Relaxed structures from a DFT study of rutile TiO2; (111) film at +1% biaxial strain

They can include metastable forms, forms that only their symmetry keeps from distorting, and reference structures, such as a clean host or a free molecule. Many lattices were held, and may come from another functional. Learned potentials proposed many of the starting structures, and made any amorphous part.

A crystal, started in the rutile structure (TiO2), relaxed in PBEsol while clamped as a (111) film:
{"group": "Cm", "cell": {"a": 6.526, "b": 6.561, "c": 2.938, "beta": 90.87}, "sites": [["O", "2a", 0.1878, 0.5, 0.0122], ["O", "2a", 0.2973, 0, 0.0064], ["O", "4b", 0.4927, 0.3046, 0.5093], ["Ti", "2a", 0.4948, 0, 0.4891], ["Ti", "2a", 0.4953, 0.5, 0.9833]]}

A crystal, started in the rutile structure (TiO2), relaxed in PBEsol while clamped as a (111) film:
{"group": "C2", "cell": {"a": 13.354, "b": 6.561, "c": 6.522, "beta": 118.33}, "sites": [["O", "4c", 0.0006, 0.248, 0.3056], ["O", "4c", 0.0011, 0.7478, 0.806], ["O", "4c", 0.125, 0.4423, 0.1254], ["O", "4c", 0.125, 0.5535, 0.6248], ["O", "4c", 0.1254, 0.0529, 0.1254], ["O", "4c", 0.1254, 0.943, 0.6253], ["O", "4c", 0.2491, 0.7476, 0.4443], ["O", "4c", 0.2492, 0.2482, 0.9438], ["Ti", "2a", 0, 0.2314, 0], ["Ti", "2b", 0, 0.7644, 0.5], ["Ti", "4c", 0.1249, 0.2612, 0.6181], ["Ti", "4c", 0.125, 0.7348, 0.1316], ["Ti", "4c", 0.25, 0.748, 0.7601]]}
